Relaxed structures: Pnma Rb2ZnCl4(001) on Pm-3m PbTiO3(110)

1 cell of Rb2ZnCl4(001) on 3 of PbTiO3(110), with [010] along [1-11]; the film is strained by +4.4% and −4.2% in the plane and +0.2% along its normal. The learned potential PET-MAD placed the film on the substrate, for up to three pairs of terminations. DFT then relaxed up to 6 Å on each side of the interface, with the rest of the substrate held and the rest of the film rigid, and the same atoms of each slab alone.

The interface (24 Cl, 63 O, 21 Pb, 12 Rb, 21 Ti and 6 Zn atoms), relaxed in r2SCAN+rVV10:
147
Lattice="3.9296 5.5573 0 -7.8592 5.5573 0 0 0 51.2" pbc="T T F"
O -1.952 3.833 6.883
O 1.977 3.833 6.883
O -1.952 9.391 6.883
Pb -3.912 4.952 7.342
Pb 0.018 4.952 7.342
Pb -3.912 10.509 7.342
O -3.921 2.857 8.338
O 0.009 2.857 8.338
O -3.921 8.415 8.338
Ti -1.95 2.837 8.517
Ti 1.98 2.837 8.517
Ti -1.95 8.394 8.517
O -5.886 6.783 9.494
O -1.956 6.783 9.494
O 1.974 6.783 9.494
O -1.967 4.083 9.79
O 1.962 4.083 9.79
O -1.967 9.64 9.79
Ti -5.807 5.706 10.993
Ti -1.877 5.706 10.993
Ti 2.053 5.706 10.993
O -3.938 5.512 11.132
O -0.008 5.512 11.132
O -3.938 11.069 11.132
Pb -3.885 3.034 11.21
Pb 0.045 3.034 11.21
Pb -3.885 8.591 11.21
O -1.965 1.389 12.452
O -5.894 4.168 12.452
O -1.965 4.168 12.452
O 1.965 4.168 12.452
O -5.894 6.947 12.452
O -1.965 6.947 12.452
Pb 0 0 13.841
O -3.93 2.779 13.841
Ti -1.965 2.779 13.841
O 0 2.779 13.841
Ti 1.965 2.779 13.841
Pb -3.93 5.557 13.841
Pb 0 5.557 13.841
O -3.93 8.336 13.841
Ti -1.965 8.336 13.841
O -1.965 1.389 15.231
O -5.894 4.168 15.231
O -1.965 4.168 15.231
O 1.965 4.168 15.231
O -5.894 6.947 15.231
O -1.965 6.947 15.231
O 0 0 16.62
Pb -3.93 2.779 16.62
Pb 0 2.779 16.62
Ti -5.894 5.557 16.62
O -3.93 5.557 16.62
Ti -1.965 5.557 16.62
O 0 5.557 16.62
Ti 1.965 5.557 16.62
Pb -3.93 8.336 16.62
O -1.965 1.389 18.009
O -5.894 4.168 18.009
O -1.965 4.168 18.009
O 1.965 4.168 18.009
O -5.894 6.947 18.009
O -1.965 6.947 18.009
Pb 0 0 19.399
O -3.93 2.779 19.399
Ti -1.965 2.779 19.399
O 0 2.779 19.399
Ti 1.965 2.779 19.399
Pb -3.93 5.557 19.399
Pb 0 5.557 19.399
O -3.93 8.336 19.399
Ti -1.965 8.336 19.399
O -1.925 4.151 20.727
O -1.997 9.707 20.736
O 1.963 4.16 20.759
O -5.913 6.935 20.84
O -1.959 6.937 20.84
O 1.984 6.926 20.826
Pb -3.966 2.927 22.133
Pb 0.002 2.948 22.086
O -3.931 5.436 22.112
Pb -3.906 8.495 22.141
O 0.011 5.467 22.219
Ti -5.852 5.646 22.244
Ti -2.017 5.639 22.227
Ti 1.959 5.622 22.172
O -3.934 11.001 22.261
O -1.931 3.956 23.359
O 1.945 3.995 23.448
O -1.968 9.487 23.368
O -1.958 6.671 23.745
O 1.957 6.692 23.735
O -5.892 6.66 23.774
Pb -0.007 0.172 24.858
Ti -1.96 2.947 24.854
Ti 1.998 2.946 24.927
Pb -0.011 5.752 24.86
O 0.013 8.144 24.914
Ti -2.005 8.506 24.909
O -0.032 2.537 25.035
O -3.896 8.206 25.002
Pb -3.928 5.524 25.851
O -2.036 4.226 26.06
O -5.854 4.296 26.056
O 1.957 4.064 26.231
Cl -1.734 7.049 27.416
Cl 1.875 6.798 27.792
Rb -0.203 3.983 28.046
Rb -3.746 9.526 28.108
Cl -6.107 6.972 28.271
Zn 0.041 7.831 28.613
Cl -3.801 4.493 28.705
Zn -5.939 7.179 30.506
Cl -0.276 7.122 30.767
Cl -3.989 8.124 31.129
Cl 0.195 2.984 31.21
Rb -2.691 4.935 31.553
Cl -6.109 5.354 31.801
Rb 2.362 5.574 31.797
Rb -1.77 8.345 33.732
Cl -2.368 2.439 33.993
Cl -0.326 5.302 33.99
Cl -3.96 5.729 34.84
Cl -4.361 10.175 34.778
Rb 1.046 2.182 34.908
Zn -2.126 4.428 35.006
Zn -3.665 9.682 36.89
Rb 1.018 6.37 36.99
Cl -1.429 3.935 37.119
Cl -1.83 8.384 37.06
Cl -7.355 6.114 37.903
Cl -5.465 8.808 37.905
Rb -4.02 5.767 38.165
Rb -0.169 3.046 40.062
Cl -3.537 3.398 40.435
Cl -1.614 6.099 40.436
Cl -5.479 6.794 40.95
Rb -3.036 9.244 40.931
Cl 2.038 5.661 40.974
Zn 0.22 6.943 41.436
Zn -5.994 7.171 43.145
Rb -2.951 5.016 43.288
Cl 0.016 2.915 43.419
Cl -0.154 7.206 43.646
Cl -6.182 5.133 44.041
Cl -4.129 8.038 44.017
Rb 2.415 5.397 44.239

The strained slab of Pnma Rb2ZnCl4(001) alone (24 Cl, 12 Rb and 6 Zn atoms), relaxed in r2SCAN+rVV10:
42
Lattice="3.9296 5.5573 0 -7.8592 5.5573 0 0 0 30.24" pbc="T T F"
Cl -1.205 6.522 6.628
Rb -0.144 3.487 7.124
Cl -3.247 3.84 7.741
Cl -5.583 6.989 7.706
Cl 2.229 5.881 7.914
Rb -2.732 9.134 8.041
Zn 0.364 7.193 8.062
Zn -5.966 7.179 9.904
Cl -0.458 7.139 10.217
Cl 0.095 2.918 10.425
Rb -2.763 4.801 10.764
Cl -6.17 5.176 10.925
Cl -4.141 8.024 10.923
Rb 2.249 5.521 11.196
Rb -1.789 8.339 13.134
Cl -2.387 2.432 13.395
Cl -0.345 5.296 13.392
Cl -3.979 5.723 14.241
Cl -4.38 10.169 14.18
Rb 1.027 2.176 14.31
Zn -2.145 4.421 14.408
Zn -3.684 9.676 16.292
Rb 0.999 6.364 16.392
Cl -1.448 3.929 16.521
Cl -1.849 8.378 16.462
Cl -7.374 6.108 17.305
Cl -5.484 8.802 17.307
Rb -4.039 5.76 17.567
Rb -0.188 3.04 19.463
Cl -3.556 3.391 19.837
Cl -1.633 6.093 19.838
Rb -3.055 9.238 20.333
Cl 2.019 5.655 20.376
Cl -5.498 6.788 20.351
Zn 0.201 6.937 20.838
Zn -6.013 7.164 22.546
Rb -2.971 5.01 22.69
Cl -0.003 2.909 22.821
Cl -0.173 7.199 23.048
Cl -6.202 5.127 23.443
Cl -4.148 8.032 23.419
Rb 2.396 5.391 23.641
